Relaxed structures from a DFT study of GaMe3 adsorbed on amorphous Al2O3 with 7.2 F per nm²

They can include metastable forms and reference structures, such as a clean host or a free molecule. Learned potentials proposed many of the starting structures, and made any amorphous part.

A slab (Al36C3F8GaH15O53), relaxed in r2SCAN+rVV10 with the first 52 atoms held:
116
Lattice="10.3634 0 0 -0.0736 10.699 0 0 0 32" pbc="T T F"
H 0.559 4.656 5
H 9.607 0.713 5.199
H 5.632 10.403 5.731
O 0.467 5.129 5.829
O 9.748 10.666 5.761
H 9.216 6.821 6.071
O 5.081 10.394 6.52
H 5.85 3.325 6.611
H 1.074 0.032 6.696
O 8.667 6.339 6.703
O 9.895 2.857 6.856
O 7.309 9.059 6.923
O 7.394 1.112 7.008
O 5.21 2.731 7.013
O 2.407 3.369 7.13
Al 9.449 4.684 7.081
Al 1.776 5.05 7.104
O 2.843 6.349 7.106
Al 8.641 10.293 7.097
O 1.708 0.529 7.281
Al 1.059 2.227 7.485
Al 5.694 1.061 7.626
O 7.882 4.029 7.639
O 9.609 8.793 7.656
Al 8.473 2.212 7.85
Al 5.698 9.097 7.78
Al 8.071 7.673 7.858
O 3.776 9.044 8.201
Al 3.864 3.176 8.336
O 0.419 4.942 8.326
O 9.387 0.712 8.424
Al 3.141 7.388 8.432
O 4.031 1.361 8.509
O 6.329 7.542 8.528
Al 2.936 10.63 8.5
O 5.972 10.427 8.972
Al 6.879 4.149 9.114
O 0.801 2.328 9.245
O 5.134 4.168 9.174
Al 10.305 8.272 9.16
O 1.593 7.613 9.329
O 9.011 7.104 9.36
O 7.605 2.534 9.503
O 2.728 4.054 9.619
Al 0.226 0.58 9.739
O 4.096 6.629 9.674
Al 0.954 4.024 9.782
O 1.936 10.629 9.955
O 7.274 5.504 10.122
Al 5.875 6.843 10.183
O 9.971 9.604 10.252
Al 4.009 4.947 10.604
Al 8.88 5.939 10.693
Al 5.887 10.095 10.69
O 10.059 4.589 10.88
Al 8.119 1.855 11.049
Al 1.989 7.24 11.042
O 9.797 1.275 11.224
O 6.323 8.37 11.23
O 6.996 0.579 11.476
O 2.473 5.617 11.524
O 5.223 5.689 11.661
O 0.318 7.447 11.657
Al 2.596 10.444 11.683
O 4.453 10.574 11.661
Al 10.081 9.141 11.906
O 2.766 8.544 11.968
O 8.012 3.258 12.114
O 2.285 1.455 12.323
O 5.213 2.531 12.356
O 8.618 5.931 12.479
O 0.901 10.197 12.587
Al 0.436 1.214 12.743
Al 9.498 4.314 12.709
Al 5.739 0.703 12.942
O 8.836 8.526 12.947
F 0.36 3.013 12.956
Al 7.056 8.461 12.98
Al 3.597 2.345 13.073
Al 6.647 3.185 13.252
Al 2.232 5.22 13.265
Al 9.925 6.951 13.329
Al 5.118 5.99 13.379
O 0.522 5.427 13.481
O 3.172 3.873 13.658
Al 2.726 8.154 13.709
O 6.589 9.989 13.672
O 3.442 6.538 13.798
O 6.491 7.026 13.864
O 9.504 1.158 14.036
F 4.251 1.029 14.063
O 6.818 1.676 14.103
F 1.037 7.878 14.146
O 6.042 4.626 14.159
O 8.621 4.077 14.394
Al 7.605 5.64 14.634
Al 7.915 0.369 14.652
F 3.415 9.293 14.659
F 9.009 6.739 14.864
Al 9.4 2.624 15.116
F 8.231 9.871 15.743
F 0.482 3.026 15.811
H 4.886 2.158 16.145
F 8.333 1.782 16.155
Ga 5.506 4.614 16.249
H 4.508 7.028 16.189
H 3.228 5.802 16.373
C 4.254 6.063 16.625
C 7.376 5.669 16.712
H 8.419 5.346 16.813
H 7.34 6.757 16.822
C 5.401 2.787 16.87
H 6.374 2.35 17.074
H 6.957 5.299 17.658
H 4.308 6.177 17.713
H 4.807 2.794 17.787

A slab (Al36C3F8GaH15O53), relaxed in r2SCAN+rVV10 with the first 52 atoms held:
116
Lattice="10.3634 0 0 -0.0736 10.699 0 0 0 32" pbc="T T F"
H 0.559 4.656 5
H 9.607 0.713 5.199
H 5.632 10.403 5.731
O 0.467 5.129 5.829
O 9.748 10.666 5.761
H 9.216 6.821 6.071
O 5.081 10.394 6.52
H 5.85 3.325 6.611
H 1.074 0.032 6.696
O 8.667 6.339 6.703
O 9.895 2.857 6.856
O 7.309 9.059 6.923
O 7.394 1.112 7.008
O 5.21 2.731 7.013
O 2.407 3.369 7.13
Al 9.449 4.684 7.081
Al 1.776 5.05 7.104
O 2.843 6.349 7.106
Al 8.641 10.293 7.097
O 1.708 0.529 7.281
Al 1.059 2.227 7.485
Al 5.694 1.061 7.626
O 7.882 4.029 7.639
O 9.609 8.793 7.656
Al 8.473 2.212 7.85
Al 5.698 9.097 7.78
Al 8.071 7.673 7.858
O 3.776 9.044 8.201
Al 3.864 3.176 8.336
O 0.419 4.942 8.326
O 9.387 0.712 8.424
Al 3.141 7.388 8.432
O 4.031 1.361 8.509
O 6.329 7.542 8.528
Al 2.936 10.63 8.5
O 5.972 10.427 8.972
Al 6.879 4.149 9.114
O 0.801 2.328 9.245
O 5.134 4.168 9.174
Al 10.305 8.272 9.16
O 1.593 7.613 9.329
O 9.011 7.104 9.36
O 7.605 2.534 9.503
O 2.728 4.054 9.619
Al 0.226 0.58 9.739
O 4.096 6.629 9.674
Al 0.954 4.024 9.782
O 1.936 10.629 9.955
O 7.274 5.504 10.122
Al 5.875 6.843 10.183
O 9.971 9.604 10.252
Al 4.009 4.947 10.604
Al 8.884 5.933 10.68
Al 5.901 10.091 10.688
O 10.063 4.584 10.874
Al 8.13 1.854 11.042
Al 1.991 7.249 11.047
O 9.804 1.264 11.24
O 6.343 8.367 11.216
O 7.015 0.571 11.482
O 2.479 5.632 11.527
O 5.215 5.71 11.65
O 0.325 7.463 11.668
Al 2.599 10.431 11.692
O 4.465 10.559 11.665
Al 10.083 9.14 11.908
O 2.776 8.54 11.987
O 8.035 3.245 12.11
O 2.297 1.436 12.34
O 5.235 2.481 12.349
O 8.64 5.964 12.445
O 0.893 10.196 12.602
Al 9.499 4.335 12.702
Al 0.449 1.212 12.759
Al 5.734 0.705 12.933
F 0.35 3 12.961
Al 7.057 8.407 12.953
O 8.843 8.563 12.986
Al 3.615 2.332 13.072
Al 6.66 3.183 13.233
Al 2.249 5.228 13.267
Al 9.925 6.944 13.343
Al 5.149 5.938 13.39
O 0.538 5.43 13.474
O 3.192 3.872 13.594
O 6.61 9.957 13.642
Al 2.753 8.13 13.728
O 3.467 6.514 13.853
O 6.472 7.038 13.885
F 4.276 1.026 14.08
O 9.502 1.157 14.116
O 6.851 1.676 14.125
O 6.122 4.617 14.054
F 1.055 7.87 14.16
O 8.7 4.099 14.379
Al 7.905 0.31 14.497
Al 7.559 5.606 14.717
F 3.408 9.303 14.664
F 8.994 6.737 14.865
Al 9.504 2.699 15.1
F 0.675 2.948 15.677
F 8.024 10.376 16.015
H 5.48 2.211 16.319
F 8.523 2.406 16.51
H 6.523 4.465 16.566
C 7.24 5.297 16.668
H 8.225 5.017 17.054
H 6.805 6.05 17.324
C 5.627 2.137 17.396
H 5.71 1.08 17.654
H 4.764 2.562 17.908
Ga 7.259 3.033 17.898
H 9.411 3.726 18.993
C 8.429 3.447 19.375
H 8.538 2.577 20.023
H 8.03 4.274 19.962

A slab (Al36C3F8GaH15O53), relaxed in r2SCAN+rVV10 with the first 52 atoms held:
116
Lattice="10.3634 0 0 -0.0736 10.699 0 0 0 32" pbc="T T F"
H 0.559 4.656 5
H 9.607 0.713 5.199
H 5.632 10.403 5.731
O 0.467 5.129 5.829
O 9.748 10.666 5.761
H 9.216 6.821 6.071
O 5.081 10.394 6.52
H 5.85 3.325 6.611
H 1.074 0.032 6.696
O 8.667 6.339 6.703
O 9.895 2.857 6.856
O 7.309 9.059 6.923
O 7.394 1.112 7.008
O 5.21 2.731 7.013
O 2.407 3.369 7.13
Al 9.449 4.684 7.081
Al 1.776 5.05 7.104
O 2.843 6.349 7.106
Al 8.641 10.293 7.097
O 1.708 0.529 7.281
Al 1.059 2.227 7.485
Al 5.694 1.061 7.626
O 7.882 4.029 7.639
O 9.609 8.793 7.656
Al 8.473 2.212 7.85
Al 5.698 9.097 7.78
Al 8.071 7.673 7.858
O 3.776 9.044 8.201
Al 3.864 3.176 8.336
O 0.419 4.942 8.326
O 9.387 0.712 8.424
Al 3.141 7.388 8.432
O 4.031 1.361 8.509
O 6.329 7.542 8.528
Al 2.936 10.63 8.5
O 5.972 10.427 8.972
Al 6.879 4.149 9.114
O 0.801 2.328 9.245
O 5.134 4.168 9.174
Al 10.305 8.272 9.16
O 1.593 7.613 9.329
O 9.011 7.104 9.36
O 7.605 2.534 9.503
O 2.728 4.054 9.619
Al 0.226 0.58 9.739
O 4.096 6.629 9.674
Al 0.954 4.024 9.782
O 1.936 10.629 9.955
O 7.274 5.504 10.122
Al 5.875 6.843 10.183
O 9.971 9.604 10.252
Al 4.009 4.947 10.604
Al 8.885 5.931 10.677
Al 5.9 10.092 10.688
O 10.063 4.581 10.875
Al 8.129 1.858 11.044
Al 1.993 7.249 11.048
O 9.803 1.265 11.241
O 6.341 8.367 11.214
O 7.012 0.575 11.48
O 2.481 5.631 11.529
O 5.216 5.707 11.652
O 0.328 7.465 11.669
Al 2.598 10.433 11.692
O 4.463 10.563 11.662
Al 10.084 9.141 11.909
O 2.778 8.542 11.988
O 8.032 3.25 12.111
O 2.293 1.44 12.338
O 5.229 2.491 12.35
O 8.642 5.97 12.438
O 0.893 10.198 12.603
Al 9.494 4.34 12.705
Al 0.445 1.213 12.761
Al 5.732 0.71 12.928
Al 7.056 8.406 12.95
F 0.34 2.999 12.977
O 8.842 8.568 12.986
Al 3.61 2.334 13.073
Al 6.658 3.19 13.235
Al 2.248 5.227 13.27
Al 9.924 6.945 13.341
Al 5.15 5.939 13.394
O 0.536 5.43 13.474
O 3.179 3.867 13.61
O 6.605 9.957 13.637
Al 2.754 8.129 13.729
O 3.467 6.513 13.854
O 6.471 7.039 13.883
F 4.272 1.024 14.074
O 9.496 1.152 14.118
O 6.85 1.677 14.115
O 6.115 4.616 14.072
F 1.057 7.871 14.16
O 8.689 4.106 14.381
Al 7.899 0.309 14.491
Al 7.549 5.612 14.743
F 3.411 9.3 14.667
F 8.996 6.738 14.862
Al 9.483 2.699 15.098
F 0.642 2.941 15.708
F 7.991 10.398 16.023
H 5.254 2.869 16.058
F 8.468 2.414 16.492
C 7.226 5.447 16.699
H 5.507 1.301 16.833
H 6.277 4.914 16.848
C 5.437 2.375 17.011
H 8.099 4.889 17.076
H 7.181 6.347 17.314
H 4.603 2.575 17.684
Ga 7.089 2.998 17.771
H 9.145 3.55 19.1
C 8.132 3.253 19.371
H 8.178 2.321 19.936
H 7.69 4.024 20

A slab (Al36C3F8GaH15O53), relaxed in r2SCAN+rVV10 with the first 52 atoms held:
116
Lattice="10.3634 0 0 -0.0736 10.699 0 0 0 32" pbc="T T F"
H 0.559 4.656 5
H 9.607 0.713 5.199
H 5.632 10.403 5.731
O 0.467 5.129 5.829
O 9.748 10.666 5.761
H 9.216 6.821 6.071
O 5.081 10.394 6.52
H 5.85 3.325 6.611
H 1.074 0.032 6.696
O 8.667 6.339 6.703
O 9.895 2.857 6.856
O 7.309 9.059 6.923
O 7.394 1.112 7.008
O 5.21 2.731 7.013
O 2.407 3.369 7.13
Al 9.449 4.684 7.081
Al 1.776 5.05 7.104
O 2.843 6.349 7.106
Al 8.641 10.293 7.097
O 1.708 0.529 7.281
Al 1.059 2.227 7.485
Al 5.694 1.061 7.626
O 7.882 4.029 7.639
O 9.609 8.793 7.656
Al 8.473 2.212 7.85
Al 5.698 9.097 7.78
Al 8.071 7.673 7.858
O 3.776 9.044 8.201
Al 3.864 3.176 8.336
O 0.419 4.942 8.326
O 9.387 0.712 8.424
Al 3.141 7.388 8.432
O 4.031 1.361 8.509
O 6.329 7.542 8.528
Al 2.936 10.63 8.5
O 5.972 10.427 8.972
Al 6.879 4.149 9.114
O 0.801 2.328 9.245
O 5.134 4.168 9.174
Al 10.305 8.272 9.16
O 1.593 7.613 9.329
O 9.011 7.104 9.36
O 7.605 2.534 9.503
O 2.728 4.054 9.619
Al 0.226 0.58 9.739
O 4.096 6.629 9.674
Al 0.954 4.024 9.782
O 1.936 10.629 9.955
O 7.274 5.504 10.122
Al 5.875 6.843 10.183
O 9.971 9.604 10.252
Al 4.009 4.947 10.604
Al 8.884 5.933 10.68
Al 5.901 10.091 10.688
O 10.063 4.584 10.874
Al 8.13 1.854 11.042
Al 1.991 7.249 11.046
O 9.804 1.263 11.24
O 6.343 8.367 11.216
O 7.016 0.571 11.482
O 2.479 5.632 11.526
O 5.215 5.711 11.649
O 0.325 7.462 11.667
Al 2.6 10.43 11.692
O 4.466 10.558 11.666
Al 10.083 9.14 11.908
O 2.776 8.54 11.986
O 8.035 3.245 12.11
O 2.298 1.435 12.341
O 5.236 2.48 12.349
O 8.639 5.963 12.446
O 0.894 10.196 12.602
Al 9.499 4.334 12.702
Al 0.45 1.212 12.759
Al 5.735 0.704 12.934
F 0.352 3 12.958
Al 7.057 8.407 12.953
O 8.843 8.563 12.986
Al 3.616 2.332 13.073
Al 6.661 3.181 13.233
Al 2.25 5.227 13.266
Al 9.926 6.944 13.343
Al 5.149 5.937 13.39
O 0.539 5.43 13.474
O 3.194 3.873 13.591
O 6.611 9.957 13.642
Al 2.754 8.13 13.728
O 3.467 6.514 13.852
O 6.473 7.037 13.885
F 4.277 1.026 14.081
O 9.504 1.157 14.115
O 6.852 1.676 14.126
O 6.123 4.616 14.052
F 1.056 7.87 14.159
O 8.702 4.098 14.379
Al 7.907 0.31 14.497
Al 7.561 5.605 14.713
F 3.409 9.303 14.663
F 8.994 6.736 14.865
Al 9.508 2.699 15.1
F 0.682 2.949 15.67
F 8.027 10.375 16.015
H 5.529 2.14 16.351
F 8.534 2.407 16.514
H 6.546 4.439 16.546
C 7.243 5.285 16.665
H 8.234 5.024 17.048
H 6.787 6.024 17.321
C 5.654 2.128 17.433
H 5.724 1.087 17.753
H 4.784 2.586 17.902
Ga 7.282 3.044 17.911
H 9.444 3.744 18.984
C 8.463 3.473 19.375
H 8.574 2.611 20.034
H 8.071 4.308 19.954

A slab (Al36C3F8GaH15O53), relaxed in r2SCAN+rVV10 with the first 52 atoms held:
116
Lattice="10.3634 0 0 -0.0736 10.699 0 0 0 32" pbc="T T F"
H 0.559 4.656 5
H 9.607 0.713 5.199
H 5.632 10.403 5.731
O 0.467 5.129 5.829
O 9.748 10.666 5.761
H 9.216 6.821 6.071
O 5.081 10.394 6.52
H 5.85 3.325 6.611
H 1.074 0.032 6.696
O 8.667 6.339 6.703
O 9.895 2.857 6.856
O 7.309 9.059 6.923
O 7.394 1.112 7.008
O 5.21 2.731 7.013
O 2.407 3.369 7.13
Al 9.449 4.684 7.081
Al 1.776 5.05 7.104
O 2.843 6.349 7.106
Al 8.641 10.293 7.097
O 1.708 0.529 7.281
Al 1.059 2.227 7.485
Al 5.694 1.061 7.626
O 7.882 4.029 7.639
O 9.609 8.793 7.656
Al 8.473 2.212 7.85
Al 5.698 9.097 7.78
Al 8.071 7.673 7.858
O 3.776 9.044 8.201
Al 3.864 3.176 8.336
O 0.419 4.942 8.326
O 9.387 0.712 8.424
Al 3.141 7.388 8.432
O 4.031 1.361 8.509
O 6.329 7.542 8.528
Al 2.936 10.63 8.5
O 5.972 10.427 8.972
Al 6.879 4.149 9.114
O 0.801 2.328 9.245
O 5.134 4.168 9.174
Al 10.305 8.272 9.16
O 1.593 7.613 9.329
O 9.011 7.104 9.36
O 7.605 2.534 9.503
O 2.728 4.054 9.619
Al 0.226 0.58 9.739
O 4.096 6.629 9.674
Al 0.954 4.024 9.782
O 1.936 10.629 9.955
O 7.274 5.504 10.122
Al 5.875 6.843 10.183
O 9.971 9.604 10.252
Al 4.009 4.947 10.604
Al 8.882 5.94 10.697
Al 5.889 10.1 10.682
O 10.067 4.603 10.887
Al 8.13 1.842 11.047
Al 1.987 7.238 11.04
O 9.811 1.27 11.226
O 6.341 8.386 11.201
O 7.017 0.558 11.476
O 2.477 5.628 11.527
O 5.213 5.704 11.647
O 0.303 7.428 11.654
Al 2.604 10.428 11.69
O 4.462 10.553 11.666
Al 10.076 9.136 11.902
O 2.765 8.526 11.976
O 8.05 3.244 12.112
O 2.306 1.426 12.336
O 5.236 2.496 12.317
O 8.615 5.893 12.519
O 0.901 10.178 12.586
Al 9.564 4.264 12.706
Al 0.454 1.198 12.75
F 0.438 3.002 12.921
Al 7.053 8.499 12.941
O 8.838 8.501 12.938
Al 5.754 0.696 12.951
Al 3.626 2.33 13.057
Al 6.648 3.168 13.223
Al 2.26 5.225 13.268
Al 5.115 5.938 13.385
Al 9.974 6.961 13.357
O 0.547 5.427 13.474
O 3.246 3.895 13.565
O 6.481 7.05 13.749
Al 2.752 8.144 13.721
O 6.614 9.998 13.698
O 3.458 6.527 13.856
O 9.517 1.169 14.031
O 6.182 4.658 14.033
F 4.281 1.037 14.065
O 6.833 1.68 14.089
Al 7.679 5.659 14.183
F 1.049 7.875 14.156
O 8.7 4.082 14.39
F 3.409 9.338 14.619
Al 7.924 0.395 14.676
F 8.97 6.705 14.848
Al 9.402 2.62 15.141
F 8.368 9.794 15.652
F 0.503 2.959 15.82
F 8.318 1.696 16.124
H 6.482 7.048 16.109
H 5.246 10.04 16.191
H 6.145 0.639 17.087
H 7.953 6.593 17.052
C 7.012 7.147 17.06
C 5.779 10.284 17.112
Ga 7.304 9.083 17.458
H 6.374 6.709 17.832
H 5.052 10.192 17.924
H 9.668 9.016 18.438
C 8.75 9.55 18.693
H 8.959 10.621 18.672
H 8.49 9.28 19.719

A slab (Al36C3F8GaH15O53), relaxed in r2SCAN+rVV10 with the first 52 atoms held:
116
Lattice="10.3634 0 0 -0.0736 10.699 0 0 0 32" pbc="T T F"
H 0.559 4.656 5
H 9.607 0.713 5.199
H 5.632 10.403 5.731
O 0.467 5.129 5.829
O 9.748 10.666 5.761
H 9.216 6.821 6.071
O 5.081 10.394 6.52
H 5.85 3.325 6.611
H 1.074 0.032 6.696
O 8.667 6.339 6.703
O 9.895 2.857 6.856
O 7.309 9.059 6.923
O 7.394 1.112 7.008
O 5.21 2.731 7.013
O 2.407 3.369 7.13
Al 9.449 4.684 7.081
Al 1.776 5.05 7.104
O 2.843 6.349 7.106
Al 8.641 10.293 7.097
O 1.708 0.529 7.281
Al 1.059 2.227 7.485
Al 5.694 1.061 7.626
O 7.882 4.029 7.639
O 9.609 8.793 7.656
Al 8.473 2.212 7.85
Al 5.698 9.097 7.78
Al 8.071 7.673 7.858
O 3.776 9.044 8.201
Al 3.864 3.176 8.336
O 0.419 4.942 8.326
O 9.387 0.712 8.424
Al 3.141 7.388 8.432
O 4.031 1.361 8.509
O 6.329 7.542 8.528
Al 2.936 10.63 8.5
O 5.972 10.427 8.972
Al 6.879 4.149 9.114
O 0.801 2.328 9.245
O 5.134 4.168 9.174
Al 10.305 8.272 9.16
O 1.593 7.613 9.329
O 9.011 7.104 9.36
O 7.605 2.534 9.503
O 2.728 4.054 9.619
Al 0.226 0.58 9.739
O 4.096 6.629 9.674
Al 0.954 4.024 9.782
O 1.936 10.629 9.955
O 7.274 5.504 10.122
Al 5.875 6.843 10.183
O 9.971 9.604 10.252
Al 4.009 4.947 10.604
Al 8.885 5.927 10.686
Al 5.896 10.094 10.682
O 10.071 4.586 10.885
Al 8.127 1.861 11.049
Al 1.997 7.243 11.048
O 9.803 1.279 11.221
O 6.337 8.381 11.222
O 7.007 0.572 11.479
O 2.481 5.625 11.54
O 5.214 5.722 11.651
O 0.334 7.462 11.672
Al 2.598 10.434 11.685
O 4.464 10.557 11.663
Al 10.088 9.144 11.907
O 2.779 8.539 11.991
O 8.027 3.262 12.113
O 2.291 1.447 12.307
O 5.184 2.523 12.297
O 8.637 5.949 12.457
O 0.902 10.204 12.59
Al 0.455 1.231 12.725
Al 9.494 4.328 12.736
Al 5.729 0.712 12.918
F 0.373 3.023 12.969
Al 7.052 8.454 12.961
O 8.838 8.546 12.956
Al 3.591 2.346 13.061
Al 6.604 3.215 13.182
Al 2.236 5.225 13.282
Al 9.906 6.951 13.328
Al 5.154 5.982 13.388
O 0.525 5.449 13.508
O 3.125 3.846 13.652
Al 2.743 8.13 13.73
O 6.624 9.998 13.706
O 3.459 6.516 13.856
O 6.459 7.085 13.892
F 4.26 1.027 14.047
O 9.515 1.169 14.019
O 6.809 1.702 14.038
O 6.104 4.64 14.043
F 1.041 7.892 14.172
O 8.681 4.084 14.436
Al 7.925 0.423 14.555
F 3.417 9.271 14.698
Al 7.525 5.56 14.778
F 8.953 6.79 14.885
Al 9.371 2.611 15.139
F 8.472 9.827 15.591
F 0.393 2.884 15.994
F 8.254 1.631 16.08
H 5.736 8.459 16.113
C 7.081 5.48 16.698
Ga 8.13 8.36 16.85
H 0.249 8.462 16.827
H 7.057 4.403 16.914
H 6.077 5.843 16.928
C 6.245 8.663 17.055
H 6.102 9.718 17.3
H 7.763 5.891 17.451
H 10.079 6.889 17.46
C 9.898 7.962 17.481
H 5.82 8.046 17.844
H 10.03 8.328 18.5

A slab (Al36C3F8GaH15O53), relaxed in r2SCAN+rVV10 with the first 52 atoms held:
116
Lattice="10.3634 0 0 -0.0736 10.699 0 0 0 32" pbc="T T F"
H 0.559 4.656 5
H 9.607 0.713 5.199
H 5.632 10.403 5.731
O 0.467 5.129 5.829
O 9.748 10.666 5.761
H 9.216 6.821 6.071
O 5.081 10.394 6.52
H 5.85 3.325 6.611
H 1.074 0.032 6.696
O 8.667 6.339 6.703
O 9.895 2.857 6.856
O 7.309 9.059 6.923
O 7.394 1.112 7.008
O 5.21 2.731 7.013
O 2.407 3.369 7.13
Al 9.449 4.684 7.081
Al 1.776 5.05 7.104
O 2.843 6.349 7.106
Al 8.641 10.293 7.097
O 1.708 0.529 7.281
Al 1.059 2.227 7.485
Al 5.694 1.061 7.626
O 7.882 4.029 7.639
O 9.609 8.793 7.656
Al 8.473 2.212 7.85
Al 5.698 9.097 7.78
Al 8.071 7.673 7.858
O 3.776 9.044 8.201
Al 3.864 3.176 8.336
O 0.419 4.942 8.326
O 9.387 0.712 8.424
Al 3.141 7.388 8.432
O 4.031 1.361 8.509
O 6.329 7.542 8.528
Al 2.936 10.63 8.5
O 5.972 10.427 8.972
Al 6.879 4.149 9.114
O 0.801 2.328 9.245
O 5.134 4.168 9.174
Al 10.305 8.272 9.16
O 1.593 7.613 9.329
O 9.011 7.104 9.36
O 7.605 2.534 9.503
O 2.728 4.054 9.619
Al 0.226 0.58 9.739
O 4.096 6.629 9.674
Al 0.954 4.024 9.782
O 1.936 10.629 9.955
O 7.274 5.504 10.122
Al 5.875 6.843 10.183
O 9.971 9.604 10.252
Al 4.009 4.947 10.604
Al 8.886 5.925 10.686
Al 5.894 10.095 10.681
O 10.07 4.582 10.886
Al 8.126 1.862 11.05
Al 1.996 7.243 11.047
O 9.801 1.278 11.223
O 6.336 8.382 11.22
O 7.004 0.576 11.478
O 2.482 5.625 11.54
O 5.214 5.722 11.651
O 0.333 7.461 11.671
Al 2.597 10.435 11.685
O 4.461 10.56 11.661
Al 10.087 9.142 11.907
O 2.779 8.539 11.989
O 8.025 3.261 12.117
O 2.287 1.447 12.308
O 5.182 2.527 12.301
O 8.636 5.948 12.456
O 0.902 10.201 12.591
Al 0.45 1.225 12.728
Al 9.492 4.327 12.739
Al 5.726 0.716 12.915
F 0.362 3.015 12.984
Al 7.053 8.457 12.957
O 8.837 8.548 12.957
Al 3.587 2.347 13.062
Al 6.604 3.218 13.188
Al 2.237 5.225 13.282
Al 9.906 6.948 13.329
Al 5.156 5.985 13.388
O 0.525 5.444 13.504
O 3.122 3.845 13.657
Al 2.741 8.13 13.727
O 6.619 10 13.7
O 3.46 6.517 13.856
O 6.459 7.091 13.89
F 4.257 1.027 14.047
O 9.509 1.154 14.026
O 6.803 1.704 14.043
O 6.107 4.646 14.048
F 1.043 7.888 14.172
O 8.677 4.082 14.441
Al 7.914 0.422 14.559
F 3.42 9.273 14.691
Al 7.531 5.573 14.778
F 8.965 6.776 14.876
Al 9.37 2.608 15.138
F 8.397 9.826 15.635
F 0.395 2.873 15.99
H 5.576 8.512 15.994
F 8.251 1.639 16.085
C 7.083 5.539 16.7
H 7.037 4.469 16.945
H 6.09 5.929 16.938
Ga 7.893 8.452 16.939
C 5.999 8.753 16.968
H 10.141 7.371 17.074
H 5.826 9.815 17.158
H 7.794 5.947 17.428
C 9.598 8.055 17.724
H 5.51 8.163 17.74
H 10.162 8.984 17.814
H 9.483 7.598 18.706

The free adsorbate (C3GaH9), relaxed in r2SCAN+rVV10:
13
C3GaH9
Ga -0.001 0 -0.003
C -0.238 -1.946 0.014
H -0.809 -2.273 -0.858
H -0.821 -2.236 0.893
H 0.705 -2.491 0.038
C 1.783 0.769 0.254
H 2.234 0.385 1.172
H 1.777 1.858 0.3
H 2.44 0.464 -0.565
C -1.546 1.176 -0.271
H -1.395 1.794 -1.16
H -2.484 0.633 -0.385
H -1.646 1.866 0.572
